Relaxed crystal structures

SrCaCu (Pnma), relaxed in r2SCAN:
{"group": "Pnma", "cell": {"a": 8.581, "b": 4.194, "c": 10.764}, "sites": [["Sr", "4c", -0.0074, 0.25, 0.6854], ["Ca", "4c", 0.1629, 0.25, 0.0452], ["Cu", "4c", 0.3041, 0.25, 0.343]]}

SrCaCu (P21/m), relaxed in r2SCAN:
{"group": "P2_1/m", "cell": {"a": 7.951, "b": 4.771, "c": 5.732, "beta": 111.21}, "sites": [["Sr", "2e", 0.5803, 0.25, 0.276], ["Ca", "2e", 0.0508, 0.25, 0.2579], ["Cu", "2e", 0.1965, 0.25, 0.8262]]}

SrMgCu (Pnma), relaxed in r2SCAN:
{"group": "Pnma", "cell": {"a": 7.671, "b": 4.48, "c": 8.957}, "sites": [["Sr", "4c", 0.0367, 0.25, 0.6767], ["Mg", "4c", 0.1326, 0.25, 0.0561], ["Cu", "4c", 0.2778, 0.25, 0.3781]]}

SrCaCu (Pnma), relaxed in PBE:
{"group": "Pnma", "cell": {"a": 8.57, "b": 4.287, "c": 10.543}, "sites": [["Sr", "4c", 0.0007, 0.25, 0.6824], ["Ca", "4c", 0.1582, 0.25, 0.0489], ["Cu", "4c", 0.2961, 0.25, 0.3458]]}

SrCaCu (Pnma), relaxed in PBE:
{"group": "Pnma", "cell": {"a": 7.423, "b": 4.136, "c": 13.003}, "sites": [["Ca", "4c", -0.0411, 0.25, 0.7367], ["Sr", "4c", 0.2324, 0.25, 0.0306], ["Cu", "4c", 0.3149, 0.25, 0.3441]]}

SrCaCu (Fmmm), relaxed in PBE:
{"group": "Fmmm", "cell": {"a": 10.518, "b": 10.719, "c": 6.85}, "sites": [["Sr", "8g", 0.1804, 0, 0], ["Ca", "8h", 0, 0.3191, 0], ["Cu", "8f", 0.25, 0.25, 0.25]]}

SrCaCu (P63mc), relaxed in PBE:
{"group": "P6_3mc", "cell": {"a": 4.117, "c": 14.495}, "sites": [["Cu", "2b", "1/3", "2/3", 0.25], ["Ca", "2b", "1/3", "2/3", 0.6273], ["Sr", "2b", "1/3", "2/3", 0.8906]]}

SrCaCu (Pnma), relaxed in r2SCAN:
{"group": "Pnma", "cell": {"a": 6.373, "b": 4.216, "c": 15.343}, "sites": [["Ca", "4c", 0.3501, 0.25, 0.0826], ["Sr", "4c", 0.1451, 0.25, 0.8354], ["Cu", "4c", 0.9029, 0.25, 0.0124]]}

SrCaCu (P-62m), relaxed in r2SCAN:
{"group": "P-62m", "cell": {"a": 8.306, "c": 4.749}, "sites": [["Sr", "3g", 0.5923, 0, 0.5], ["Ca", "3f", 0.2535, 0, 0], ["Cu", "2c", "1/3", "2/3", 0], ["Cu", "1b", 0, 0, 0.5]]}
